Relaxed surfaces of LaPr2AlN4 (Ima2)

Miller indices refer to the conventional cell with roughly a = 18.5 Å, b = 5.3 Å, c = 5.3 Å. A slab's termination, or an adsorbate's site, needn't be the most stable one. Unless it was free, the lattice is the bulk crystal's, which may come from another functional.

A (100) slab (4 Al, 4 La, 16 N and 8 Pr atoms), relaxed in r2SCAN+rVV10 with the first 12 atoms held:
32
Lattice="5.5236 0 0 0 5.6189 0 0 0 30.2012" pbc="T T F"
Al 0.293 0.144 12.071
N 1.082 1.76 12.071
Al 2.469 2.953 12.071
N 1.68 4.57 12.071
Pr 2.793 0.227 13.879
N 3.125 2.749 13.879
Pr 5.492 3.036 13.879
N 5.161 5.559 13.879
La 0 0.244 16.322
N 0 2.745 16.322
La 2.762 3.053 16.322
N 2.762 5.554 16.322
La 0.075 0.219 7.896
La 2.686 3.029 7.896
N 0.33 2.582 7.992
N 2.432 5.392 7.992
N 3.102 2.79 10.232
N 5.183 5.6 10.232
Pr 2.777 0.22 10.282
Pr 5.509 3.029 10.282
Pr 2.653 0.253 18.778
N 2.518 2.764 18.807
Pr 0.109 3.062 18.778
N 0.244 5.573 18.807
Al 5.173 0.195 20.65
Al 3.113 3.004 20.65
N 4.717 2.002 20.709
N 3.568 4.812 20.709
N 2.312 2.494 22.28
N 0.45 5.303 22.28
Pr 2.662 0.149 22.598
Pr 0.1 2.958 22.598
